Relaxed crystal structures

Ir3Si5 (P21/c), relaxed in HSE06:
{"group": "P2_1/c", "cell": {"a": 6.401, "b": 14.147, "c": 11.536, "beta": 116.6}, "sites": [["Ir", "4e", 0.0478, 0.2476, 0.2556], ["Ir", "4e", 0.0822, 0.5438, 0.273], ["Ir", "4e", 0.2336, 0.6645, 0.9933], ["Ir", "4e", 0.2363, 0.667, 0.6337], ["Ir", "4e", 0.428, 0.0977, 0.1111], ["Ir", "4e", 0.434, 0.0939, 0.6037], ["Si", "4e", 0.0481, 0.1503, 0.0908], ["Si", "4e", 0.0735, 0.1589, 0.4328], ["Si", "4e", 0.1358, 0.1095, 0.6721], ["Si", "4e", 0.1397, 0.1128, 0.8912], ["Si", "4e", 0.2563, 0.5097, 0.9237], ["Si", "4e", 0.2565, 0.5122, 0.7047], ["Si", "4e", 0.3282, 0.5567, 0.1645], ["Si", "4e", 0.3533, 0.5638, 0.51], ["Si", "4e", 0.3833, 0.7495, 0.8568], ["Si", "4e", 0.4461, 0.2202, 0.3082]]}

Mg2Si (Fm-3m), relaxed in HSE06:
{"group": "Fm-3m", "cell": {"a": 6.338}, "sites": [["Mg", "8c", 0.25, 0.25, 0.25], ["Si", "4a", 0, 0, 0]]}

GaSiTe (R-3m), relaxed in HSE06:
{"group": "R-3m", "cell": {"a": 3.995, "c": 37.039}, "sites": [["Ga", "6c", 0, 0, 0.2413], ["Si", "6c", 0, 0, 0.1764], ["Te", "6c", 0, 0, 0.3905]]}

RuSi (P213), relaxed in HSE06:
{"group": "P2_13", "cell": {"a": 4.684}, "sites": [["Ru", "4a", 0.1213, 0.1213, 0.1213], ["Si", "4a", 0.4125, 0.4125, 0.4125]]}

Sr2Si (Pnma), relaxed in HSE06:
{"group": "Pnma", "cell": {"a": 8.141, "b": 5.143, "c": 9.566}, "sites": [["Sr", "4c", 0.0182, 0.25, 0.1736], ["Sr", "4c", 0.151, 0.25, 0.5777], ["Si", "4c", 0.2539, 0.25, 0.8981]]}

Sr2Si (Fm-3m), relaxed in HSE06:
{"group": "Fm-3m", "cell": {"a": 7.629}, "sites": [["Sr", "8c", 0.25, 0.25, 0.25], ["Si", "4a", 0, 0, 0]]}
